Relaxed structures: P-31m Ta2N(10-10) on P63mc GaN(10-10)

2 cells of Ta2N(10-10) on 3 of GaN(10-10), with [1-210] along [0001]; the film is strained by −1.8% and −3.0% in the plane and +2.3% along its normal. The learned potential PET-MAD placed the film on the substrate, for up to three pairs of terminations. DFT then relaxed up to 6 Å on each side of the interface, with the rest of the substrate held and the rest of the film rigid, and the same atoms of each slab alone.

The interface (42 Ga, 60 N and 36 Ta atoms), relaxed in r2SCAN+rVV10:
138
Lattice="0 5.1828 0 -9.5471 0 0 0 0 44.8" pbc="T T F"
N -6.364 3.224 6.505
N -3.182 3.224 6.505
N 0.001 3.224 6.505
Ga -6.366 5.015 6.769
Ga -3.183 5.015 6.769
Ga -0.001 5.015 6.769
Ga -7.954 2.605 7.31
Ga -4.772 2.605 7.31
Ga -1.59 2.605 7.31
N -7.957 0.658 7.384
N -4.774 0.658 7.384
N -1.592 0.658 7.384
N -7.955 3.223 9.23
N -4.773 3.223 9.23
N -1.59 3.223 9.23
Ga -7.957 5.163 9.284
Ga -4.774 5.163 9.284
Ga -1.592 5.163 9.284
N -6.367 0.646 10.148
N -3.184 0.646 10.148
N -0.002 0.646 10.148
Ga -9.546 2.606 10.138
Ga -6.364 2.606 10.138
Ga -3.181 2.606 10.138
Ga -6.365 0 11.986
Ga -3.182 0 11.986
Ga 0 0 11.986
N -6.365 3.23 11.986
N -3.182 3.23 11.986
N 0 3.23 11.986
N -7.956 0.639 12.905
N -4.774 0.639 12.905
N -1.591 0.639 12.905
Ga -7.956 2.591 12.905
Ga -4.774 2.591 12.905
Ga -1.591 2.591 12.905
Ga -7.956 0 14.742
Ga -4.774 0 14.742
Ga -1.591 0 14.742
N -7.956 3.23 14.742
N -4.774 3.23 14.742
N -1.591 3.23 14.742
N -6.365 0.639 15.661
N -3.182 0.639 15.661
N 0 0.639 15.661
Ga -6.365 2.591 15.661
Ga -3.182 2.591 15.661
Ga 0 2.591 15.661
Ga -6.365 0 17.498
Ga -3.182 0 17.498
Ga 0 0 17.498
N -6.365 3.23 17.498
N -3.182 3.23 17.498
N 0 3.23 17.498
N -7.956 0.639 18.417
N -4.774 0.639 18.417
N -1.591 0.639 18.417
Ga -7.956 2.591 18.417
Ga -4.774 2.591 18.417
Ga -1.591 2.591 18.417
N -7.949 3.237 20.222
Ga -7.952 5.18 20.241
Ga -1.599 0.016 20.27
N -4.764 3.225 20.253
N -1.611 3.245 20.253
Ga -4.778 5.177 20.261
Ga -9.538 2.615 21.119
Ga -6.374 2.566 21.134
N -6.377 0.619 21.18
N -3.2 0.645 21.206
N -9.528 0.669 21.159
Ga -3.186 2.6 21.192
N -6.359 3.177 22.93
N -9.512 3.308 22.905
Ga -9.508 0.089 23.006
Ga -6.403 5.1 23.01
Ga -3.199 0.033 23.074
N -3.196 3.256 23.089
N -1.583 0.763 23.852
Ga -4.824 2.492 23.877
Ga -1.499 2.72 23.854
N -4.855 0.54 24.016
Ga -7.957 2.706 24.027
N -7.925 0.549 24.12
N -5.306 2.837 25.774
N -0.732 2.809 25.757
Ta -6.572 1.168 25.872
Ta -8.984 4.433 25.867
Ta -1.718 0.944 25.956
Ta -4.359 4.666 25.972
N -7.811 0.252 27.307
Ta -6.583 3.701 27.333
N -3.044 0.222 27.419
Ta -9.053 1.942 27.368
Ta -4.171 2.001 27.408
Ta -1.9 3.636 27.373
Ta -6.647 1.097 28.888
Ta -8.982 4.543 28.894
Ta -1.867 1.07 28.963
N -5.438 2.832 28.963
N -0.652 2.805 28.963
Ta -4.221 4.565 28.963
N -5.454 0.232 30.482
N -0.635 0.216 30.48
Ta -8.975 1.951 30.493
Ta -4.227 1.964 30.505
Ta -6.66 3.683 30.481
Ta -1.867 3.671 30.489
N -7.814 2.817 32.049
N -3.04 2.817 32.049
Ta -6.629 1.083 32.05
Ta -1.855 1.083 32.05
Ta -9.006 4.551 32.052
Ta -4.232 4.551 32.052
N -5.429 0.227 33.621
N -0.655 0.227 33.621
Ta -8.989 1.958 33.615
Ta -4.215 1.958 33.615
Ta -6.643 3.674 33.615
Ta -1.869 3.674 33.615
Ta -6.65 1.075 35.156
Ta -1.877 1.075 35.156
N -5.429 2.817 35.165
N -0.655 2.817 35.165
Ta -8.983 4.557 35.157
Ta -4.21 4.557 35.157
Ta -9.005 1.935 36.729
Ta -4.231 1.935 36.729
Ta -6.629 3.696 36.727
Ta -1.855 3.696 36.727
N -7.816 0.224 36.783
N -3.043 0.224 36.783
Ta -6.46 1.131 38.155
Ta -1.687 1.131 38.155
Ta -9.174 4.503 38.157
Ta -4.4 4.503 38.157
N -5.429 2.818 38.323
N -0.656 2.818 38.323

The strained slab of P-31m Ta2N(10-10) alone (18 N and 36 Ta atoms), relaxed in r2SCAN+rVV10:
54
Lattice="0 5.1828 0 -9.5471 0 0 0 0 25.6" pbc="T T F"
N -5.439 2.835 6.538
N -0.666 2.835 6.538
Ta -6.495 1.169 6.718
Ta -1.722 1.169 6.718
Ta -9.157 4.502 6.717
Ta -4.384 4.502 6.717
N -7.827 0.244 8.084
N -3.053 0.244 8.084
Ta -9.017 1.969 8.112
Ta -4.244 1.969 8.112
Ta -6.636 3.701 8.112
Ta -1.862 3.701 8.112
Ta -6.655 1.099 9.679
Ta -1.882 1.099 9.679
N -5.439 2.835 9.71
N -0.666 2.835 9.71
Ta -8.997 4.572 9.68
Ta -4.224 4.572 9.68
N -5.439 0.244 11.234
N -0.666 0.244 11.234
Ta -8.999 1.979 11.244
Ta -4.226 1.979 11.244
Ta -6.654 3.692 11.243
Ta -1.88 3.692 11.243
Ta -6.639 1.101 12.799
Ta -1.865 1.101 12.799
N -7.824 2.834 12.798
N -3.05 2.834 12.798
Ta -9.016 4.569 12.8
Ta -4.242 4.569 12.8
N -5.439 0.244 14.37
N -0.665 0.244 14.37
Ta -8.999 1.976 14.364
Ta -4.225 1.976 14.364
Ta -6.653 3.691 14.364
Ta -1.879 3.691 14.364
Ta -6.66 1.092 15.904
Ta -1.887 1.092 15.904
N -5.439 2.834 15.914
N -0.665 2.834 15.914
Ta -8.993 4.574 15.906
Ta -4.22 4.574 15.906
N -7.826 0.241 17.532
N -3.053 0.241 17.532
Ta -9.015 1.952 17.478
Ta -4.242 1.952 17.478
Ta -6.639 3.714 17.476
Ta -1.865 3.714 17.476
Ta -6.47 1.149 18.904
Ta -1.697 1.149 18.904
Ta -9.184 4.52 18.906
Ta -4.41 4.52 18.906
N -5.439 2.835 19.072
N -0.666 2.835 19.072
